Relaxed crystal structures

Ru3GaGe2 (P4/mmm), relaxed in r2SCAN:
{"group": "P4/mmm", "cell": {"a": 3.003, "c": 9.012}, "sites": [["Ru", "1a", 0, 0, 0], ["Ru", "2g", 0, 0, 0.3287], ["Ga", "1d", 0.5, 0.5, 0.5], ["Ge", "2h", 0.5, 0.5, 0.1704]]}

Ru3GaGe2 (P-3m1), relaxed in r2SCAN:
{"group": "P-3m1", "cell": {"a": 4.243, "c": 5.205}, "sites": [["Ga", "1a", 0, 0, 0], ["Ge", "2d", "1/3", "2/3", 0.3237], ["Ru", "1b", 0, 0, 0.5], ["Ru", "2d", "1/3", "2/3", 0.8269]]}

Pt2RhGe (Fmmm), relaxed in r2SCAN:
{"group": "Fmmm", "cell": {"a": 7.594, "b": 7.831, "c": 7.947}, "sites": [["Pt", "8f", 0.25, 0.25, 0.25], ["Pt", "8h", 0, 0.192, 0], ["Rh", "8g", 0.3126, 0, 0], ["Ge", "8i", 0, 0, 0.2502]]}

Tb3RhGe3 (C2/m), relaxed in r2SCAN:
{"group": "C2/m", "cell": {"a": 10.758, "b": 4.266, "c": 13.847, "beta": 110.22}, "sites": [["Tb", "4i", 0.0282, 0, 0.3802], ["Tb", "4i", 0.0985, 0, 0.9208], ["Tb", "4i", 0.2402, 0, 0.2291], ["Rh", "4i", 0.2562, 0, 0.5854], ["Ge", "4i", 0.3671, 0, 0.4513], ["Ge", "4i", 0.3737, 0, 0.9233], ["Ge", "4i", 0.4598, 0, 0.7617]]}

Tb3PdGe3 (C2/m), relaxed in r2SCAN:
{"group": "C2/m", "cell": {"a": 10.673, "b": 4.296, "c": 13.946, "beta": 109.9}, "sites": [["Tb", "4i", 0.0318, 0, 0.3798], ["Tb", "4i", 0.1001, 0, 0.9227], ["Tb", "4i", 0.2417, 0, 0.2276], ["Pd", "4i", 0.2556, 0, 0.6012], ["Ge", "4i", 0.3737, 0, 0.4527], ["Ge", "4i", 0.376, 0, 0.9233], ["Ge", "4i", 0.4675, 0, 0.7684]]}
